Relaxed surfaces of AlGaAs2 (I-42d)

Miller indices refer to the conventional cell with roughly a = 5.7 Å, c = 11.3 Å. A slab's termination, or an adsorbate's site, needn't be the most stable one. Unless it was free, the lattice is the bulk crystal's, which may come from another functional.

A (110) slab (6 Al, 12 As and 6 Ga atoms), relaxed in r2SCAN+rVV10:
24
Lattice="6.9303 0 0 -2.3174 6.5313 0 0 0 23.9359" pbc="T T F"
As -0.069 2.493 6.732
As 2.251 5.756 6.73
Ga 6.672 0.186 7.421
Al 2.044 3.451 7.434
Ga -1.068 3.205 8.873
Al 1.241 6.462 8.859
As 3.55 2.383 8.995
As -1.073 5.656 8.991
As 0.062 2.402 10.929
As 2.368 5.67 10.921
Ga 2.38 3.212 11.012
Al -2.242 6.478 11.006
Al -1.083 3.212 12.93
Ga 1.222 6.478 12.924
As 3.526 2.404 13.014
As -1.097 5.668 13.007
As 0.085 2.391 14.945
As 2.391 5.649 14.941
Al 2.4 3.197 15.077
Ga -2.227 6.47 15.063
Al 3.203 0.185 16.502
Ga 5.514 3.451 16.514
As 3.41 2.491 17.206
As -1.228 5.759 17.204

A (102) slab (12 Al, 24 As and 12 Ga atoms), relaxed in r2SCAN+rVV10:
48
Lattice="5.6541 0 0 0 16.0016 0 0 0 23.9418" pbc="T T F"
As 1.354 0.001 6.745
As 1.328 3.994 6.74
As 1.327 8.003 6.732
As 1.348 12.01 6.737
Ga 2.512 2.007 7.435
Al 2.5 6.004 7.415
Al 2.501 9.997 7.424
Ga 2.514 14.002 7.445
Al 0.111 0.003 8.871
Ga 0.108 4.006 8.882
Ga 0.112 8.002 8.878
Al 0.116 12 8.862
As 4.349 2.005 9.006
As 4.339 6.004 8.988
As 4.347 10.001 8.985
As 4.357 14.002 9.004
As 1.493 0.003 10.928
As 1.495 4.003 10.937
As 1.494 8.003 10.934
As 1.49 12.004 10.923
Al 2.919 2.003 11.017
Al 2.919 6.003 11.008
Ga 2.918 10.005 11.006
Ga 2.918 14.004 11.014
Ga 0.091 0.004 12.927
Ga 0.091 4.004 12.936
Al 0.092 8.005 12.933
Al 0.092 12.006 12.925
As 4.317 2.004 13.018
As 4.321 6.005 13.007
As 4.322 10.005 13.004
As 4.32 14.005 13.014
As 1.53 0.006 14.938
As 1.522 12.004 14.936
As 1.52 4.007 14.957
As 1.512 8.005 14.954
Al 2.943 2.009 15.08
Ga 2.939 6.006 15.064
Ga 2.935 10.002 15.059
Al 2.938 14.005 15.071
Ga 5.341 0.007 16.497
Al 5.328 4.012 16.518
Al 5.327 8.004 16.527
Ga 5.339 12.001 16.507
As 4.175 1.998 17.205
As 4.154 6.006 17.209
As 4.156 10.014 17.202
As 4.181 14.008 17.197

A (211) slab (10 Al, 20 As and 10 Ga atoms), relaxed in r2SCAN+rVV10 with the first 14 atoms held:
40
Lattice="6.9303 0 0 0.011 10.5814 0 0 0 25.9709" pbc="T T F"
As 4.632 9.826 10.98
Al 5.783 5.292 11.289
As 3.473 6.048 11.598
Al 4.624 1.513 11.906
As 2.314 2.269 12.214
Ga 3.476 8.315 12.522
As 1.167 9.071 12.83
Ga 2.317 4.537 13.139
As 0.008 5.292 13.448
Al 1.159 0.758 13.756
As 5.78 1.514 14.065
Al 0.011 7.56 14.373
As 4.632 8.317 14.682
Ga 5.783 3.781 14.99
As 4.424 0.796 7.044
As 3.302 7.523 7.654
Al 6.347 10.129 7.699
Ga 5.626 7.744 8.025
As 2.169 3.811 8.283
Ga 4.254 2.673 8.509
Al 3.455 9.753 8.69
As 1.204 0.045 9.21
Al 2.426 6.008 9.348
As 0.076 6.748 9.774
Ga 1.209 2.372 9.99
As 5.794 3.029 10.372
Ga 0.028 9.038 10.688
As 3.494 4.589 15.228
Ga 4.678 10.564 15.658
As 2.361 0.832 15.975
Al 3.519 6.769 16.308
As 1.142 7.622 16.62
Al 2.537 3.143 16.889
As 0.198 3.779 17.102
Ga 0.77 10.006 17.108
Ga 6.521 6.035 17.636
As 5.552 10.533 18.013
Al 5.494 2.389 18.143
As 4.359 6.175 18.614
As 3.701 3.766 18.993

A (101) slab (12 Al, 24 As and 12 Ga atoms), relaxed in r2SCAN+rVV10:
48
Lattice="5.6541 0 0 0 12.6549 0 0 0 29.115" pbc="T T F"
As 2.064 10.161 7.188
As 1.453 5.763 7.91
Ga 4.52 1.754 8.104
Ga 2.618 7.934 8.104
As 3.917 11.736 8.143
Al 2.69 3.854 8.934
Al 0.156 10.262 8.866
As 1.268 1.839 9.341
As 4.507 8.259 9.551
Al 0.182 6.246 9.984
Al 2.762 12.626 10.152
As 4.316 4.412 10.694
As 1.406 10.774 10.9
Ga 0.058 2.509 11.382
Ga 2.925 8.886 11.404
As 4.252 0.644 12.019
As 1.488 6.953 11.962
Ga 2.901 5.07 12.603
Ga 5.651 11.414 12.754
As 1.471 3.18 13.27
As 4.266 9.5 13.347
Al 2.874 1.287 13.939
Al 0.049 7.589 13.863
As 4.293 5.684 14.507
As 1.466 12.054 14.608
Al 0.046 3.795 15.176
Al 2.876 10.148 15.252
As 4.298 1.902 15.845
As 1.439 8.237 15.768
Ga 2.824 6.323 16.361
Ga 0.074 0.012 16.512
As 1.425 4.438 17.096
As 4.315 10.785 17.153
Ga 2.885 2.574 17.733
Ga 0.098 8.852 17.711
As 4.233 6.963 18.215
As 1.489 0.671 18.421
Al 5.589 5.111 18.963
Al 3.009 11.491 19.131
As 1.68 9.478 19.564
As 4.095 3.243 19.774
Al 5.517 1.229 20.181
Al 2.983 7.476 20.249
Ga 1.693 3.328 21.011
As 1.09 6.002 20.972
Ga 5.445 9.803 21.011
As 4.281 11.974 21.205
As 4.891 7.576 21.927
